Relaxed structures from a DFT study of Zn on Ga's site at the Ga core of the 30° Shockley partial in GaAs (F-43m)

They can include metastable forms and reference structures, such as a clean host or a free molecule. Learned potentials proposed many of the starting structures, and made any amorphous part.

The defect in the dipole's cell (As288Ga287Zn, charge -1), relaxed in r2SCAN:
576
Lattice="21.4436 -19.6645 0.9696 20.3312 19.6645 -0.8532 0 0 16.0337" pbc="T T T"
As 12.495 9.415 -0.363
Ga 28.723 10.223 -0.285
As 17.197 6.134 -0.184
As 24.153 6.12 -0.152
Ga 19.518 6.943 -0.151
Ga 26.46 6.933 -0.205
As 19.489 9.395 -0.164
As 26.427 9.386 -0.209
Ga 14.83 10.231 -0.234
Ga 21.805 10.208 -0.157
As 14.849 12.686 -0.206
Ga 17.263 3.684 -0.119
Ga 24.222 3.667 -0.098
As 21.805 12.662 -0.122
Ga 17.178 13.496 -0.132
Ga 24.113 13.477 -0.149
As 24.137 15.932 -0.074
Ga 22.028 0.397 0.044
As 17.239 15.949 -0.045
Ga 19.567 16.773 -0.019
As 12.97 -0.454 0.141
Ga 15.215 0.417 0.052
Ga 26.862 -2.863 0.232
Ga 12.987 -2.915 0.288
As 31.647 -3.577 0.366
Ga 10.729 -6.304 0.471
Ga 31.609 -6.034 0.479
As 10.757 -3.895 0.477
As 8.392 -7.007 0.597
Ga 6.099 -2.9 0.721
Zn 33.984 -2.807 0.855
As 6.139 -0.425 0.86
Ga 3.9 0.443 0.968
As 41.219 -0.426 1.102
Ga 38.922 0.398 1.164
As 4.218 2.886 1.205
As 34.173 -0.388 1.316
Ga 6.579 3.691 1.267
As 6.637 6.148 1.368
Ga 34.491 3.747 1.51
As 34.526 6.192 1.54
Ga 8.982 6.939 1.554
Ga 11.33 10.278 1.611
As 11.428 2.813 1.682
As 32.187 3.007 1.681
As 13.69 6.135 1.719
Ga 29.91 6.994 1.674
As 29.891 9.435 1.695
As 9.583 -0.62 1.765
Ga 13.744 3.68 1.796
Ga 27.686 3.673 1.849
As 27.624 6.131 1.79
Ga 16.019 6.951 1.804
As 16.001 9.404 1.783
As 22.962 9.388 1.842
Ga 18.325 10.218 1.838
Ga 25.272 10.2 1.804
As 25.263 12.652 1.835
As 18.435 2.857 1.909
As 25.386 2.852 1.909
Ga 20.748 3.67 1.919
As 20.682 6.123 1.861
Ga 22.995 6.935 1.852
As 18.338 12.672 1.873
Ga 20.656 13.488 1.894
As 23.221 -0.421 2.046
As 30.063 -0.408 1.954
Ga 25.526 0.398 2.007
As 20.708 15.944 1.976
Ga 23.021 16.774 1.958
As 16.278 -0.414 2.113
Ga 11.766 0.4 2.075
Ga 18.577 0.409 2.068
As 18.726 -16.795 2.213
Ga 21.034 -15.962 2.178
As 21.042 -3.685 2.189
Ga 16.409 -2.867 2.216
Ga 23.356 -2.872 2.189
As 21.104 -13.504 2.253
Ga 16.496 -12.668 2.315
Ga 23.422 -12.685 2.261
As 16.501 -10.217 2.337
As 23.448 -10.228 2.289
Ga 18.81 -9.405 2.291
Ga 25.772 -9.413 2.33
As 18.788 -6.952 2.274
As 25.766 -6.957 2.303
Ga 21.1 -6.138 2.256
As 14.116 -3.703 2.307
As 28.048 -3.676 2.281
Ga 30.381 -2.834 2.282
Ga 14.155 -6.157 2.353
Ga 28.094 -6.131 2.369
Ga 9.556 -3.008 2.408
Ga 32.203 0.659 2.354
As 30.452 -10.251 2.479
Ga 11.876 -9.441 2.468
As 11.861 -6.997 2.497
As 32.8 -6.915 2.518
Ga 7.233 -6.201 2.616
As 7.251 -3.755 2.67
Ga 7.493 0.417 2.747
Ga 35.146 -6.111 2.765
As 35.189 -3.673 2.82
Ga 37.522 -2.906 2.952
As 2.831 -0.425 2.977
Ga 0.544 0.417 3.037
As 37.785 -0.443 3.155
Ga 35.502 0.375 3.236
As 7.795 2.83 3.259
As 35.619 2.865 3.469
Ga 10.169 3.593 3.607
As 10.164 6.077 3.592
Ga 33.379 6.99 3.563
As 12.495 9.413 3.643
Ga 31.085 3.849 3.695
As 31.05 6.265 3.684
Ga 12.493 6.941 3.696
Ga 28.737 10.223 3.72
As 14.928 2.856 3.844
As 28.844 2.858 3.842
As 17.191 6.126 3.825
Ga 26.468 6.945 3.8
As 19.491 9.394 3.843
As 26.433 9.397 3.798
Ga 14.831 10.224 3.778
As 14.85 12.679 3.805
As 21.92 2.852 3.933
Ga 17.255 3.673 3.893
Ga 24.224 3.667 3.907
As 24.162 6.122 3.854
Ga 19.514 6.94 3.858
Ga 21.808 10.21 3.851
As 21.817 12.667 3.884
Ga 17.178 13.491 3.884
Ga 24.13 13.487 3.857
As 24.181 15.946 3.93
Ga 22.064 0.401 4.041
Ga 28.925 0.373 3.972
As 17.243 15.945 3.978
Ga 19.563 16.772 4
As 19.768 -0.418 4.062
As 26.633 -0.423 4.055
Ga 15.057 0.413 4.086
As 22.182 -16.784 4.175
Ga 17.576 -15.962 4.235
Ga 24.508 -15.952 4.185
As 17.577 -3.689 4.217
As 24.528 -3.692 4.218
Ga 19.879 -2.869 4.184
Ga 26.849 -2.869 4.248
As 12.732 -0.433 4.198
As 17.64 -13.502 4.301
As 24.583 -13.497 4.269
Ga 19.948 -12.683 4.265
Ga 26.915 -12.681 4.33
As 19.965 -10.225 4.293
As 26.951 -10.221 4.348
Ga 22.281 -9.41 4.289
As 15.327 -6.962 4.342
As 22.265 -6.956 4.27
Ga 17.63 -6.141 4.279
Ga 24.586 -6.145 4.292
Ga 12.94 -2.882 4.3
As 13.049 -10.238 4.44
Ga 15.348 -9.411 4.353
As 29.302 -6.928 4.401
As 31.671 -3.576 4.381
Ga 29.287 -9.399 4.455
Ga 10.67 -6.141 4.488
Ga 31.638 -6.054 4.485
As 10.637 -3.66 4.501
As 8.384 -6.993 4.605
Ga 6.168 -2.901 4.723
Ga 34.074 -2.858 4.833
As 6.416 -0.437 4.818
Ga 32.262 0.648 4.842
Ga 4.087 0.417 4.939
As 41.152 -0.426 5.133
Ga 38.86 0.41 5.201
As 4.247 2.874 5.203
As 34.384 -0.434 5.274
Ga 6.594 3.68 5.26
As 6.647 6.141 5.364
Ga 34.512 3.755 5.489
As 34.533 6.197 5.549
As 32.23 2.973 5.64
Ga 8.987 6.937 5.555
Ga 11.332 10.265 5.62
As 11.385 2.789 5.713
As 13.678 6.117 5.732
Ga 29.904 7.006 5.713
As 29.889 9.443 5.717
Ga 13.723 3.655 5.814
Ga 27.675 3.678 5.828
As 27.618 6.136 5.8
Ga 16.012 6.936 5.814
As 16.001 9.391 5.791
As 22.962 9.385 5.85
Ga 18.327 10.208 5.846
Ga 25.271 10.195 5.814
As 25.258 12.646 5.85
As 30.25 -0.352 5.945
As 18.44 2.856 5.914
As 25.377 2.853 5.919
Ga 20.752 3.67 5.926
As 20.684 6.122 5.867
Ga 22.997 6.933 5.857
As 18.346 12.663 5.879
Ga 20.664 13.485 5.898
Ga 18.595 0.408 6.039
Ga 25.488 0.398 6.044
As 20.723 15.942 5.977
Ga 23.035 16.78 5.954
As 16.303 -0.42 6.059
As 23.195 -0.424 6.073
As 18.715 -16.789 6.224
Ga 21.028 -15.958 6.19
As 21.038 -3.687 6.204
Ga 16.41 -2.872 6.209
Ga 23.351 -2.874 6.202
As 21.1 -13.501 6.262
Ga 16.503 -12.667 6.321
Ga 23.419 -12.676 6.271
As 16.503 -10.216 6.35
As 23.45 -10.22 6.297
Ga 18.81 -9.404 6.303
Ga 25.777 -9.404 6.34
As 18.786 -6.952 6.288
As 25.777 -6.946 6.311
Ga 14.16 -6.161 6.347
Ga 21.098 -6.139 6.268
As 14.118 -3.708 6.285
As 28.08 -3.657 6.282
Ga 30.414 -2.787 6.301
Ga 11.625 0.388 6.272
Ga 11.876 -9.444 6.443
As 11.864 -7.002 6.438
Ga 28.109 -6.118 6.377
As 30.453 -10.253 6.486
As 32.793 -6.926 6.537
Ga 7.228 -6.213 6.635
Ga 9.523 -3.006 6.626
As 7.226 -3.773 6.716
Ga 35.137 -6.143 6.773
As 35.177 -3.686 6.881
As 2.871 -0.417 6.916
Ga 7.349 0.437 6.948
Ga 37.528 -2.882 6.959
Ga 0.579 0.419 6.994
As 37.705 -0.419 7.205
As 9.515 -0.613 7.256
Ga 35.403 0.437 7.333
As 7.757 2.856 7.288
As 35.598 2.898 7.484
Ga 10.147 3.609 7.63
As 10.155 6.087 7.603
Ga 33.371 6.994 7.571
Ga 31.09 3.724 7.676
As 31.069 6.179 7.68
Ga 12.49 6.94 7.706
As 12.496 9.411 7.653
Ga 28.723 10.224 7.733
As 28.817 2.88 7.839
As 17.199 6.13 7.832
Ga 26.46 6.933 7.812
As 26.427 9.386 7.808
Ga 14.833 10.217 7.782
As 14.858 12.675 7.809
Ga 29.008 0.433 7.91
As 21.915 2.85 7.944
As 14.949 2.854 7.851
Ga 17.264 3.681 7.898
Ga 24.221 3.667 7.918
As 24.153 6.12 7.865
Ga 19.519 6.94 7.865
As 19.492 9.392 7.853
Ga 21.808 10.206 7.859
As 21.808 12.66 7.895
Ga 17.189 13.488 7.885
Ga 24.116 13.476 7.867
As 24.141 15.931 7.943
As 26.703 -0.412 8.032
As 17.254 15.943 7.973
Ga 19.582 16.775 7.999
As 19.724 -0.416 8.08
Ga 15.215 0.416 8.069
Ga 22.028 0.397 8.06
As 22.191 -16.784 8.175
Ga 24.518 -15.955 8.183
As 17.559 -3.685 8.227
As 24.543 -3.684 8.223
Ga 19.864 -2.867 8.193
Ga 26.867 -2.861 8.248
As 12.969 -0.455 8.158
Ga 17.576 -15.963 8.25
As 17.637 -13.503 8.313
As 24.587 -13.499 8.268
Ga 19.947 -12.684 8.276
Ga 26.921 -12.692 8.332
As 19.968 -10.226 8.302
Ga 22.283 -9.409 8.299
As 22.271 -6.954 8.277
Ga 17.617 -6.139 8.29
Ga 24.593 -6.139 8.299
Ga 12.987 -2.916 8.305
As 13.027 -10.22 8.449
As 26.952 -10.228 8.355
Ga 15.336 -9.412 8.362
As 15.311 -6.959 8.353
As 29.297 -6.933 8.413
As 31.645 -3.583 8.405
Ga 29.286 -9.405 8.464
Ga 10.729 -6.304 8.488
Ga 31.63 -6.063 8.506
As 10.757 -3.895 8.494
As 8.392 -7.006 8.614
Ga 6.101 -2.9 8.738
Ga 34.006 -2.811 8.877
As 6.14 -0.425 8.878
Ga 3.9 0.443 8.986
As 41.223 -0.425 9.119
Ga 38.928 0.406 9.182
As 4.219 2.886 9.222
As 34.166 -0.369 9.304
Ga 6.579 3.69 9.284
As 6.636 6.147 9.385
Ga 34.49 3.741 9.527
As 34.525 6.186 9.556
Ga 8.982 6.936 9.572
Ga 11.331 10.261 9.632
As 11.427 2.812 9.699
As 32.19 2.989 9.695
As 13.69 6.133 9.736
Ga 29.91 6.992 9.691
As 29.891 9.434 9.713
As 9.583 -0.62 9.782
Ga 13.744 3.678 9.813
As 27.623 6.131 9.808
Ga 16.021 6.945 9.82
As 16.005 9.398 9.798
Ga 25.272 10.2 9.822
As 18.435 2.856 9.927
As 25.384 2.852 9.926
Ga 20.748 3.67 9.936
Ga 27.684 3.672 9.867
As 20.682 6.122 9.879
Ga 22.995 6.934 9.87
As 22.963 9.387 9.86
Ga 18.328 10.213 9.854
As 18.343 12.668 9.891
As 25.264 12.652 9.853
Ga 20.66 13.486 9.91
As 30.044 -0.414 9.972
Ga 25.523 0.399 10.024
As 20.714 15.942 9.994
Ga 23.026 16.774 9.975
As 16.278 -0.414 10.129
As 23.22 -0.422 10.062
Ga 11.766 0.399 10.092
Ga 18.577 0.408 10.085
As 18.728 -16.792 10.23
Ga 21.038 -15.96 10.195
As 21.04 -3.686 10.204
Ga 16.408 -2.867 10.233
Ga 23.354 -2.873 10.204
As 21.104 -13.504 10.27
Ga 16.496 -12.673 10.332
Ga 23.423 -12.685 10.278
As 23.448 -10.228 10.305
Ga 18.808 -9.407 10.308
Ga 25.774 -9.413 10.347
As 18.787 -6.954 10.29
As 25.768 -6.957 10.32
Ga 21.099 -6.139 10.272
As 14.115 -3.703 10.324
As 28.054 -3.678 10.297
Ga 30.383 -2.828 10.342
As 16.5 -10.221 10.353
Ga 14.155 -6.157 10.37
Ga 28.096 -6.134 10.392
Ga 9.556 -3.008 10.426
Ga 32.173 0.647 10.402
As 30.45 -10.254 10.498
Ga 11.875 -9.441 10.486
As 11.86 -6.997 10.514
As 32.795 -6.931 10.549
Ga 7.234 -6.2 10.633
As 7.252 -3.755 10.688
Ga 35.141 -6.148 10.773
Ga 7.493 0.417 10.764
As 35.189 -3.693 10.856
Ga 37.545 -2.896 10.958
As 2.831 -0.425 10.995
Ga 0.543 0.417 11.058
As 37.788 -0.44 11.17
Ga 35.501 0.355 11.28
As 7.795 2.83 11.276
As 35.615 2.851 11.483
Ga 10.169 3.592 11.624
As 10.164 6.075 11.609
Ga 33.378 6.987 11.58
Ga 31.086 3.838 11.711
As 31.05 6.256 11.699
Ga 12.493 6.937 11.714
As 12.495 9.408 11.665
Ga 28.736 10.223 11.737
As 17.191 6.126 11.843
Ga 26.467 6.944 11.817
As 26.433 9.397 11.815
Ga 14.83 10.22 11.788
As 14.85 12.674 11.818
As 14.927 2.856 11.861
As 28.842 2.854 11.859
Ga 17.255 3.673 11.911
Ga 24.224 3.667 11.925
As 24.161 6.122 11.871
Ga 19.514 6.939 11.875
As 19.491 9.393 11.862
Ga 21.808 10.21 11.868
As 21.817 12.666 11.903
Ga 17.178 13.49 11.897
Ga 24.129 13.487 11.875
As 24.182 15.946 11.949
Ga 28.918 0.37 12
As 21.919 2.852 11.95
As 17.238 15.943 11.993
Ga 19.56 16.771 12.011
As 19.768 -0.418 12.079
As 26.627 -0.426 12.071
Ga 15.057 0.413 12.103
Ga 22.064 0.401 12.058
As 22.182 -16.784 12.193
Ga 24.509 -15.953 12.203
As 17.576 -3.69 12.233
As 24.524 -3.694 12.231
Ga 19.879 -2.87 12.2
As 12.733 -0.433 12.215
Ga 17.575 -15.97 12.254
As 17.637 -13.508 12.319
As 24.582 -13.498 12.286
Ga 19.946 -12.686 12.283
Ga 26.914 -12.683 12.348
As 19.962 -10.229 12.309
Ga 22.279 -9.412 12.306
As 22.262 -6.958 12.285
Ga 17.63 -6.142 12.296
Ga 24.584 -6.147 12.308
Ga 12.94 -2.882 12.317
Ga 26.844 -2.872 12.264
As 26.95 -10.222 12.366
Ga 15.348 -9.413 12.369
As 15.326 -6.964 12.358
As 29.3 -6.931 12.422
As 31.662 -3.581 12.419
As 13.048 -10.241 12.456
Ga 29.285 -9.402 12.475
Ga 10.67 -6.141 12.505
Ga 31.635 -6.06 12.518
As 10.637 -3.66 12.518
As 8.384 -6.992 12.622
Ga 6.168 -2.901 12.74
As 6.415 -0.437 12.835
Ga 34.062 -2.867 12.889
Ga 32.259 0.631 12.887
Ga 4.087 0.416 12.957
As 41.147 -0.427 13.15
Ga 38.852 0.405 13.236
As 4.247 2.873 13.22
As 34.383 -0.442 13.313
Ga 6.594 3.68 13.277
As 6.646 6.14 13.381
Ga 34.51 3.748 13.508
As 34.532 6.192 13.563
Ga 8.986 6.936 13.573
Ga 11.329 10.271 13.639
As 11.385 2.789 13.73
As 32.228 2.965 13.659
Ga 29.904 7.004 13.728
As 29.889 9.442 13.732
Ga 13.724 3.655 13.831
Ga 27.675 3.677 13.846
As 13.677 6.117 13.75
As 27.618 6.135 13.816
Ga 16.011 6.941 13.83
As 15.997 9.397 13.808
Ga 25.27 10.196 13.831
As 18.44 2.857 13.932
As 25.378 2.852 13.936
Ga 20.752 3.67 13.943
As 20.683 6.122 13.885
Ga 22.996 6.933 13.875
As 22.961 9.386 13.868
Ga 18.324 10.212 13.862
As 25.257 12.646 13.867
As 18.34 12.666 13.897
Ga 20.659 13.487 13.914
As 30.24 -0.372 13.964
As 20.715 15.943 13.993
Ga 23.029 16.779 13.97
As 16.303 -0.42 14.076
As 23.195 -0.425 14.091
Ga 18.595 0.408 14.057
Ga 25.488 0.397 14.065
As 18.712 -16.792 14.244
Ga 21.025 -15.96 14.208
As 21.038 -3.688 14.22
Ga 16.41 -2.872 14.226
Ga 23.351 -2.875 14.218
As 21.098 -13.503 14.28
Ga 16.501 -12.669 14.339
Ga 23.417 -12.678 14.288
As 23.447 -10.223 14.313
Ga 18.81 -9.406 14.32
As 18.785 -6.953 14.304
As 25.771 -6.951 14.327
Ga 21.098 -6.14 14.285
As 14.118 -3.708 14.302
As 28.062 -3.663 14.293
Ga 11.625 0.388 14.289
As 16.502 -10.218 14.366
Ga 25.773 -9.408 14.358
Ga 14.16 -6.161 14.363
Ga 28.1 -6.122 14.398
Ga 30.397 -2.814 14.356
As 30.452 -10.255 14.505
Ga 11.876 -9.444 14.46
As 11.864 -7.002 14.454
As 32.794 -6.926 14.562
Ga 9.523 -3.006 14.643
Ga 7.227 -6.213 14.652
As 7.225 -3.773 14.733
Ga 35.14 -6.123 14.778
As 35.157 -3.694 14.912
As 2.869 -0.417 14.933
Ga 37.49 -2.897 14.968
Ga 0.575 0.416 15.012
Ga 7.349 0.437 14.965
As 37.686 -0.427 15.227
As 9.516 -0.612 15.273
As 7.757 2.857 15.305
Ga 35.384 0.441 15.399
As 35.601 2.905 15.502
Ga 10.147 3.61 15.647
As 10.155 6.088 15.621
Ga 33.372 6.993 15.588
Ga 31.089 3.728 15.695
As 31.069 6.182 15.695
Ga 12.489 6.945 15.723
Ga 29.014 0.431 15.933
As 14.949 2.855 15.868
As 28.817 2.879 15.856
As 26.706 -0.413 16.049
As 21.915 2.85 15.961
As 19.725 -0.416 16.097
As 22.189 -16.787 16.192
Ga 24.516 -15.957 16.2
As 17.56 -3.685 16.244
As 24.538 -3.685 16.239
Ga 19.866 -2.867 16.21
Ga 17.575 -15.959 16.27
As 17.638 -13.5 16.331
As 24.584 -13.502 16.285
Ga 19.946 -12.682 16.294
Ga 26.917 -12.695 16.349
As 19.967 -10.225 16.319
Ga 22.283 -9.409 16.316
As 22.27 -6.954 16.294
Ga 17.618 -6.139 16.306
Ga 24.591 -6.14 16.316
As 26.947 -10.233 16.372
Ga 15.336 -9.411 16.379
As 15.311 -6.958 16.369
As 29.29 -6.942 16.428
As 13.027 -10.219 16.465
Ga 29.279 -9.408 16.48
